Relaxed surfaces of GaRh2Ni5 (P4/mmm)

Miller indices refer to the conventional cell with roughly a = 3.6 Å, c = 7.1 Å. A slab's termination, or an adsorbate's site, needn't be the most stable one. Unless it was free, the lattice is the bulk crystal's, which may come from another functional.

A (112) slab (5 Ga, 25 Ni and 10 Rh atoms, net moment 26.5 μB), relaxed in r2SCAN:
40
Lattice="5.0643 0 0 0 8.9758 0 0 0 22.7801" pbc="T T F"
Rh 0 1.637 7.205
Ni 2.532 1.663 7.241
Ga 0 6.181 7.152
Ni 1.305 3.805 7.262
Ni 3.76 3.805 7.262
Rh 2.532 6.108 7.279
Ni 1.257 8.402 7.294
Ni 3.807 8.402 7.294
Ni 0 0.207 9.276
Rh 2.532 0.216 9.297
Ni 1.251 2.402 9.258
Ni 3.813 2.402 9.258
Rh 0 4.706 9.281
Ga 2.532 4.707 9.343
Ni 1.259 6.979 9.35
Ni 3.806 6.979 9.35
Ni 1.26 0.955 11.358
Ni 3.805 0.955 11.358
Ga 0 3.261 11.39
Rh 2.532 3.261 11.39
Ni 1.26 5.567 11.422
Ni 3.805 5.567 11.422
Rh 0 7.749 11.39
Ni 2.532 7.749 11.39
Ga 2.532 1.815 13.437
Ni 1.259 8.519 13.43
Ni 3.806 8.519 13.43
Rh 0 1.816 13.499
Ni 1.251 4.12 13.522
Ni 3.813 4.12 13.522
Ni 0 6.315 13.504
Rh 2.532 6.306 13.483
Rh 2.532 0.414 15.501
Ni 1.305 2.717 15.518
Ni 3.76 2.717 15.518
Ni 2.532 4.859 15.539
Ni 1.257 7.096 15.487
Ni 3.807 7.096 15.487
Ga 0 0.341 15.628
Rh 0 4.885 15.575

A (112) slab with Ga3Ni5 beyond the crystal's formula (7 Ga, 25 Ni and 8 Rh atoms, net moment 22.5 μB), relaxed in r2SCAN:
40
Lattice="5.0643 0 0 0 8.9758 0 0 0 22.7801" pbc="T T F"
Ga 0 1.655 7.143
Ga 0 6.183 7.142
Ni 2.532 1.649 7.258
Ni 1.288 3.816 7.258
Ni 3.776 3.816 7.258
Rh 2.532 6.108 7.279
Ni 1.252 8.423 7.304
Ni 3.812 8.423 7.304
Ni 0 0.216 9.3
Rh 2.532 0.233 9.301
Ni 1.258 2.407 9.289
Ni 3.806 2.407 9.289
Rh 0 4.702 9.28
Ga 2.532 4.707 9.331
Ni 1.258 6.993 9.342
Ni 3.806 6.993 9.342
Ni 1.26 0.958 11.357
Ni 3.805 0.958 11.357
Ga 0 3.261 11.39
Rh 2.532 3.261 11.39
Ni 1.26 5.564 11.423
Ni 3.805 5.564 11.423
Rh 0 7.749 11.39
Ni 2.532 7.749 11.39
Ga 2.532 1.815 13.449
Ni 1.258 8.505 13.438
Ni 3.806 8.505 13.438
Rh 0 1.82 13.5
Ni 1.258 4.115 13.491
Ni 3.806 4.115 13.491
Ni 0 6.306 13.48
Rh 2.532 6.289 13.479
Rh 2.532 0.414 15.501
Ni 1.288 2.706 15.522
Ni 3.776 2.706 15.522
Ni 2.532 4.873 15.522
Ni 1.252 7.074 15.476
Ni 3.812 7.074 15.476
Ga 0 0.339 15.638
Ga 0 4.867 15.637

A (112) slab with GaNi7 beyond the crystal's formula (5 Ga, 27 Ni and 8 Rh atoms, net moment 26 μB), relaxed in r2SCAN:
40
Lattice="5.0643 0 0 0 8.9758 0 0 0 22.7801" pbc="T T F"
Ga 0 6.192 7.159
Ni 0 1.631 7.302
Ni 2.532 1.661 7.268
Ni 1.286 3.764 7.271
Ni 3.779 3.764 7.271
Rh 2.532 6.099 7.276
Ni 1.241 8.434 7.312
Ni 3.823 8.434 7.312
Ni 0 0.218 9.292
Rh 2.532 0.219 9.31
Ni 1.248 2.396 9.269
Ni 3.816 2.396 9.269
Rh 0 4.703 9.279
Ga 2.532 4.703 9.332
Ni 1.256 6.983 9.341
Ni 3.808 6.983 9.341
Ni 1.26 0.954 11.368
Ni 3.804 0.954 11.368
Ga 0 3.261 11.39
Rh 2.532 3.261 11.39
Ni 1.26 5.568 11.412
Ni 3.804 5.568 11.412
Rh 0 7.749 11.39
Ni 2.532 7.749 11.39
Ga 2.532 1.819 13.448
Ni 1.256 8.515 13.439
Ni 3.808 8.515 13.439
Rh 0 1.819 13.501
Ni 1.248 4.126 13.511
Ni 3.816 4.126 13.511
Ni 0 6.304 13.488
Rh 2.532 6.303 13.47
Rh 2.532 0.423 15.504
Ni 1.286 2.758 15.509
Ni 3.779 2.758 15.509
Ni 0 4.891 15.478
Ni 2.532 4.861 15.512
Ni 1.241 7.064 15.468
Ni 3.823 7.064 15.468
Ga 0 0.33 15.621

A (112) slab with Ni10Rh6 beyond the crystal's formula (3 Ga, 25 Ni and 12 Rh atoms, net moment 30.3 μB), relaxed in r2SCAN:
40
Lattice="5.0643 0 0 0 8.9758 0 0 0 22.7801" pbc="T T F"
Rh 0 1.664 7.198
Rh 2.532 6.155 7.217
Ni 2.532 1.71 7.257
Ni 1.284 3.868 7.261
Ni 3.78 3.868 7.261
Rh 0 6.199 7.25
Ni 1.253 8.42 7.278
Ni 3.811 8.42 7.278
Ni 0 0.207 9.273
Rh 2.532 0.22 9.293
Ni 1.256 2.409 9.256
Ni 3.808 2.409 9.256
Rh 0 4.678 9.331
Ga 2.532 4.729 9.312
Ni 1.261 6.974 9.318
Ni 3.803 6.974 9.318
Ni 1.261 0.95 11.349
Ni 3.803 0.95 11.349
Ga 0 3.261 11.39
Rh 2.532 3.261 11.39
Ni 1.261 5.572 11.431
Ni 3.803 5.572 11.431
Rh 0 7.749 11.39
Ni 2.532 7.749 11.39
Rh 0 1.844 13.449
Ga 2.532 1.792 13.468
Ni 1.256 4.113 13.524
Ni 3.808 4.113 13.524
Ni 0 6.315 13.507
Rh 2.532 6.302 13.487
Ni 1.261 8.524 13.463
Ni 3.803 8.524 13.463
Rh 0 0.323 15.53
Ni 1.284 2.654 15.519
Ni 3.78 2.654 15.519
Ni 2.532 4.812 15.523
Ni 1.253 7.078 15.502
Ni 3.811 7.078 15.502
Rh 2.532 0.367 15.563
Rh 0 4.858 15.583

A (112) slab with Ga2Rh14 beyond the crystal's formula (5 Ga, 15 Ni and 20 Rh atoms, net moment 24.1 μB), relaxed in r2SCAN:
40
Lattice="5.0643 0 0 0 8.9758 0 0 0 22.7801" pbc="T T F"
Ga 0 6.142 7.019
Rh 0 1.635 7.102
Rh 1.268 3.887 7.129
Rh 3.797 3.887 7.129
Rh 2.532 1.653 7.166
Rh 2.532 6.136 7.238
Rh 1.252 8.365 7.17
Rh 3.812 8.365 7.17
Ni 0 0.206 9.244
Ni 1.244 2.406 9.234
Ni 3.82 2.406 9.234
Rh 2.532 0.211 9.323
Rh 0 4.715 9.326
Ga 2.532 4.72 9.338
Ni 1.26 6.973 9.338
Ni 3.804 6.973 9.338
Ni 1.26 0.956 11.351
Ni 3.805 0.956 11.351
Ga 0 3.261 11.39
Rh 2.532 3.261 11.39
Ni 1.26 5.566 11.429
Ni 3.805 5.566 11.429
Rh 0 7.749 11.39
Ni 2.532 7.749 11.39
Ga 2.532 1.802 13.442
Ni 1.26 8.525 13.442
Ni 3.804 8.525 13.442
Rh 0 1.807 13.454
Ni 1.244 4.116 13.546
Ni 3.82 4.116 13.546
Ni 0 6.316 13.536
Rh 2.532 6.311 13.457
Rh 2.532 0.386 15.542
Rh 2.532 4.869 15.614
Rh 1.252 7.133 15.61
Rh 3.812 7.133 15.61
Rh 1.268 2.635 15.651
Rh 3.797 2.635 15.651
Rh 0 4.887 15.678
Ga 0 0.38 15.761
